Relaxed structures: P4/mmm MnIr(101) on Fm-3m Rh(111)

1 cell of MnIr(101) on 4 of Rh(111), with [11-1] along [10-1]; the film is strained by +2.9% and −1.7% in the plane and −0.7% along its normal. The learned potential PET-MAD placed the film on the substrate, for up to three pairs of terminations. DFT then relaxed up to 6 Å on each side of the interface, with the rest of the substrate held and the rest of the film rigid, and the same atoms of each slab alone.

The strained slab of P4/mmm MnIr(101) alone (12 Ir and 12 Mn atoms), relaxed in r2SCAN+rVV10:
24
Lattice="5.3662 0 0 -2.6831 4.6473 0 0 0 24" pbc="T T F"
Mn 2.617 1.597 6.532
Mn -1.407 3.921 6.532
Ir -0.063 1.596 6.639
Ir 1.279 3.92 6.639
Mn 5.232 0.088 8.742
Mn 1.207 2.412 8.742
Ir 2.544 0.091 8.762
Ir 3.886 2.415 8.762
Ir 1.093 0.929 10.915
Mn 3.773 0.93 10.912
Mn -0.251 3.254 10.912
Ir 2.434 3.252 10.915
Ir -0.376 1.777 13.079
Mn 2.307 1.777 13.079
Mn -1.718 4.101 13.079
Ir 0.965 4.101 13.079
Ir 2.179 0.301 15.238
Mn 4.862 0.301 15.238
Mn 0.838 2.625 15.238
Ir 3.521 2.625 15.238
Ir 0.71 1.15 17.398
Mn 3.393 1.15 17.398
Mn -0.632 3.473 17.398
Ir 2.051 3.473 17.398
